Relaxed crystal structures

K2BeTe2 (Ibam), relaxed in r2SCAN+rVV10:
{"group": "Ibam", "cell": {"a": 7.117, "b": 13.754, "c": 6.602}, "sites": [["K", "8j", 0.1783, 0.3575, 0], ["Be", "4a", 0, 0, 0.25], ["Te", "8j", 0.1811, 0.1011, 0]]}

Na2BeTe2 (Ibam), relaxed in r2SCAN+rVV10:
{"group": "Ibam", "cell": {"a": 6.556, "b": 12.567, "c": 6.313}, "sites": [["Na", "8j", 0.1819, 0.3615, 0], ["Be", "4a", 0, 0, 0.25], ["Te", "8j", 0.2016, 0.1118, 0]]}

Ba2S3 (Ibam), relaxed in r2SCAN+rVV10:
{"group": "Ibam", "cell": {"a": 8.718, "b": 10.022, "c": 7.901}, "sites": [["Ba", "8j", 0.2044, 0.1365, 0], ["S", "4a", 0, 0, 0.25], ["S", "8j", 0.5609, 0.0892, 0]]}

Na2ZnTe2 (Ibam), relaxed in r2SCAN+rVV10:
{"group": "Ibam", "cell": {"a": 6.852, "b": 12.642, "c": 6.519}, "sites": [["Na", "8j", 0.1754, 0.3658, 0], ["Zn", "4a", 0, 0, 0.25], ["Te", "8j", 0.2165, 0.1194, 0]]}

Li2ZnTe2 (Ibam), relaxed in r2SCAN+rVV10:
{"group": "Ibam", "cell": {"a": 6.762, "b": 11.202, "c": 6.259}, "sites": [["Li", "8j", 0.1486, 0.3795, 0], ["Zn", "4a", 0, 0, 0.25], ["Te", "8j", 0.2337, 0.1314, 0]]}
